Relaxed crystal structures

C3H3O2Br (Cmc21), relaxed in r2SCAN+D4:
{"group": "Cmc2_1", "cell": {"a": 6.275, "b": 10.737, "c": 6.349}, "sites": [["C", "4a", 0, 0.1383, 0], ["C", "4a", 0, 0.215, 0.3516], ["C", "4a", 0, 0.2405, 0.1413], ["H", "4a", 0, 0.0473, 0.0804], ["H", "4a", 0, 0.1176, 0.3982], ["H", "4a", 0, 0.2529, 0.6407], ["O", "4a", 0, 0.1421, 0.8053], ["O", "4a", 0, 0.298, 0.5007], ["Br", "4a", 0, 0.4046, 0.0369]]}

(C2H6O)2(Br2) (C2/m), relaxed in r2SCAN+D4:
{"group": "C2/m", "cell": {"a": 11.133, "b": 9.945, "c": 4.227, "beta": 100.77}, "sites": [["Br", "4i", 0.1033, 0, 0.9693], ["O", "4i", 0.3354, 0, 0.916], ["C", "8j", 0.3555, 0.1181, 0.7436], ["H", "8j", 0.3383, 0.204, 0.888], ["H", "8j", 0.4504, 0.1212, 0.7088], ["H", "8j", 0.2944, 0.1208, 0.5089]]}

(C4H4N2)(Br2) (C2/m), relaxed in r2SCAN+D4:
{"group": "C2/m", "cell": {"a": 8.969, "b": 8.652, "c": 4.248, "beta": 95.5}, "sites": [["Br", "4i", 0.3767, 0, 0.5924], ["N", "4i", 0.1213, 0, 0.8248], ["C", "8j", 0.0614, 0.1319, 0.9119], ["H", "8j", 0.1109, 0.2389, 0.8398]]}
